Relaxed surfaces of Ag3Pd4 (R-3m)

Miller indices refer to the conventional cell with roughly a = 2.8 Å, c = 48.4 Å. A slab's termination, or an adsorbate's site, needn't be the most stable one. Unless it was free, the lattice is the bulk crystal's, which may come from another functional.

A (10-17) slab with O added as an adsorbate (Ag24OPd32), relaxed in RPBE with the first 28 atoms held:
57
Lattice="5.7425 0 0 -1.4356 17.4903 0 0 0 21.4593" pbc="T T F"
Ag 0 11.667 5.82
Ag 2.871 11.667 5.82
Ag 0 16.709 5.844
Ag 2.871 16.709 5.844
Ag 1.436 4.251 5.882
Ag 4.307 4.251 5.882
Pd 1.436 14.217 6.018
Pd 4.307 14.217 6.018
Pd 0 1.756 6.064
Pd 2.871 1.756 6.064
Pd 0 6.788 6.09
Pd 2.871 6.788 6.09
Pd 1.436 9.174 6.064
Pd 4.307 9.174 6.064
Ag 1.436 12.478 8.237
Ag 4.307 12.478 8.237
Ag 0 0 8.28
Ag 2.871 0 8.28
Pd 1.436 2.528 8.347
Pd 4.307 2.528 8.347
Ag 0 5.017 8.318
Ag 2.871 5.017 8.318
Pd 0 9.983 8.307
Pd 2.871 9.983 8.307
Pd 0 15.003 8.304
Pd 2.871 15.003 8.304
Pd 1.436 7.529 8.403
Pd 4.307 7.529 8.403
Pd 1.434 10.8 10.568
Pd 4.306 10.801 10.568
Ag 0.002 13.312 10.65
Ag 2.872 13.322 10.634
Pd 1.434 15.809 10.618
Pd 4.309 15.809 10.619
Ag 4.308 0.849 10.684
Ag 1.435 0.851 10.684
Pd -0.001 3.334 10.661
Pd 2.872 3.332 10.66
Ag 1.439 5.861 10.723
Ag 4.304 5.86 10.723
Pd 0 8.351 10.656
Pd 2.872 8.374 10.723
Pd -0.004 11.608 12.917
Pd 2.869 11.605 12.862
Pd -0.001 16.606 12.911
Pd 2.87 16.603 12.912
Pd 1.436 4.107 12.952
Pd 4.304 4.107 12.954
Pd 1.464 9.134 12.97
Pd 4.278 9.131 12.97
Ag 0 1.632 13.139
Ag 2.871 1.632 13.138
Ag 0 6.617 13.141
Ag 2.871 6.631 13.148
Ag 1.434 14.13 13.074
Ag 4.308 14.13 13.074
O -0.001 9.956 14.096

A (10-17) slab with O added as an adsorbate (Ag24OPd32), relaxed in RPBE with the first 28 atoms held:
57
Lattice="5.7425 0 0 -1.4356 17.4903 0 0 0 21.4593" pbc="T T F"
Ag 0 11.667 5.82
Ag 2.871 11.667 5.82
Ag 0 16.709 5.844
Ag 2.871 16.709 5.844
Ag 1.436 4.251 5.882
Ag 4.307 4.251 5.882
Pd 1.436 14.217 6.018
Pd 4.307 14.217 6.018
Pd 0 1.756 6.064
Pd 2.871 1.756 6.064
Pd 0 6.788 6.09
Pd 2.871 6.788 6.09
Pd 1.436 9.174 6.064
Pd 4.307 9.174 6.064
Ag 1.436 12.478 8.237
Ag 4.307 12.478 8.237
Ag 0 0 8.28
Ag 2.871 0 8.28
Pd 1.436 2.528 8.347
Pd 4.307 2.528 8.347
Ag 0 5.017 8.318
Ag 2.871 5.017 8.318
Pd 0 9.983 8.307
Pd 2.871 9.983 8.307
Pd 0 15.003 8.304
Pd 2.871 15.003 8.304
Pd 1.436 7.529 8.403
Pd 4.307 7.529 8.403
Pd 1.436 10.809 10.536
Pd 4.307 10.825 10.608
Pd 1.437 15.814 10.619
Pd 4.307 15.821 10.616
Ag 1.436 0.856 10.683
Ag 4.308 0.855 10.683
Pd 0.001 3.338 10.664
Pd 2.872 3.336 10.665
Ag 1.437 5.856 10.726
Ag 4.308 5.86 10.727
Pd 0.014 8.35 10.67
Pd 2.862 8.35 10.669
Ag -0.003 13.321 10.653
Ag 2.876 13.321 10.652
Pd 4.309 9.11 12.874
Pd 1.438 9.154 12.945
Pd -0.049 11.588 12.942
Pd 2.922 11.589 12.94
Pd -0.001 16.621 12.91
Pd 2.873 16.622 12.911
Pd 1.436 4.121 12.96
Pd 4.307 4.129 12.96
Ag 0 1.648 13.137
Ag 2.872 1.647 13.137
Ag 0.005 6.649 13.149
Ag 2.869 6.649 13.149
Ag 4.308 14.14 13.074
Ag 1.436 14.156 13.079
O 1.437 10.818 14.089

A (10-17) slab with O added as an adsorbate (Ag24OPd32), relaxed in RPBE with the first 28 atoms held:
57
Lattice="5.7425 0 0 -1.4356 17.4903 0 0 0 21.4593" pbc="T T F"
Ag 0 11.667 5.82
Ag 2.871 11.667 5.82
Ag 0 16.709 5.844
Ag 2.871 16.709 5.844
Ag 1.436 4.251 5.882
Ag 4.307 4.251 5.882
Pd 1.436 14.217 6.018
Pd 4.307 14.217 6.018
Pd 0 1.756 6.064
Pd 2.871 1.756 6.064
Pd 0 6.788 6.09
Pd 2.871 6.788 6.09
Pd 1.436 9.174 6.064
Pd 4.307 9.174 6.064
Ag 1.436 12.478 8.237
Ag 4.307 12.478 8.237
Ag 0 0 8.28
Ag 2.871 0 8.28
Pd 1.436 2.528 8.347
Pd 4.307 2.528 8.347
Ag 0 5.017 8.318
Ag 2.871 5.017 8.318
Pd 0 9.983 8.307
Pd 2.871 9.983 8.307
Pd 0 15.003 8.304
Pd 2.871 15.003 8.304
Pd 1.436 7.529 8.403
Pd 4.307 7.529 8.403
Pd 1.435 10.807 10.555
Pd 4.308 10.807 10.555
Ag 0.001 13.321 10.646
Ag 2.873 13.32 10.645
Pd 1.436 15.804 10.615
Pd 4.308 15.804 10.618
Ag 1.44 0.839 10.677
Ag 4.305 0.838 10.678
Pd 0.001 3.319 10.65
Pd 2.872 3.325 10.709
Ag 1.435 5.847 10.74
Ag 4.31 5.848 10.74
Pd 0.003 8.346 10.669
Pd 2.874 8.351 10.654
Pd 1.444 9.225 12.892
Pd 4.303 9.223 12.892
Pd 0.001 11.582 12.88
Pd 2.874 11.587 12.881
Pd 0.004 16.573 12.907
Pd 2.87 16.57 12.909
Pd 1.469 4.116 13.006
Pd 4.275 4.114 13.005
Ag 0.001 1.583 13.102
Ag 2.872 1.602 13.116
Ag 2.872 6.733 13.122
Ag 1.436 14.095 13.101
Ag 4.309 14.097 13.1
Ag 0 6.808 13.218
O 0 4.78 14.201

A (0001) slab (Ag3Pd4), relaxed in RPBE with the first 3 atoms held:
7
Lattice="2.8713 0 0 -1.4356 2.4866 0 0 0 28.5282" pbc="T T F"
Pd 1.436 0.829 11.935
Ag 0 0 14.307
Pd 0 1.658 16.672
Pd 0 0 7.213
Ag 0 1.658 9.559
Pd 1.436 0.829 18.967
Ag 0 0 21.318

A (0001) slab with O added as an adsorbate (Ag9OPd12), relaxed in RPBE with the first 15 atoms held:
22
Lattice="0 4.9732 0 -4.3069 2.4866 0 0 0 28.5282" pbc="T T F"
Ag 0 0 5.96
Ag -1.436 2.487 5.96
Ag -2.871 4.973 5.96
Pd -1.436 0.829 8.312
Pd -2.871 3.315 8.312
Pd 0 3.315 8.312
Pd -2.871 1.658 10.606
Pd 0 1.658 10.606
Pd -1.436 4.144 10.606
Ag 0 0 12.972
Ag -1.436 2.487 12.972
Ag -2.871 4.973 12.972
Pd -1.436 0.829 15.343
Pd -2.871 3.315 15.343
Pd 0 3.315 15.343
Ag -2.865 1.654 17.713
Ag -4.301 4.141 17.713
Ag -1.429 4.141 17.714
Pd -1.48 2.446 20.103
Pd -4.294 2.546 20.103
Pd -2.801 4.933 20.103
O -4.294 5.795 21.118

A (0001) slab with O added as an adsorbate (Ag9OPd12), relaxed in RPBE with the first 15 atoms held:
22
Lattice="0 4.9732 0 -4.3069 2.4866 0 0 0 28.5282" pbc="T T F"
Ag 0 0 5.96
Ag -1.436 2.487 5.96
Ag -2.871 4.973 5.96
Pd -1.436 0.829 8.312
Pd -2.871 3.315 8.312
Pd 0 3.315 8.312
Pd -2.871 1.658 10.606
Pd 0 1.658 10.606
Pd -1.436 4.144 10.606
Ag 0 0 12.972
Ag -1.436 2.487 12.972
Ag -2.871 4.973 12.972
Pd -1.436 0.829 15.343
Pd -2.871 3.315 15.343
Pd 0 3.315 15.343
Ag -2.871 1.658 17.715
Ag 0 1.658 17.711
Ag -1.436 4.144 17.715
Pd -1.507 2.528 20.118
Pd 0 4.891 20.118
Pd -2.8 5.014 20.118
O 0 1.658 21.1
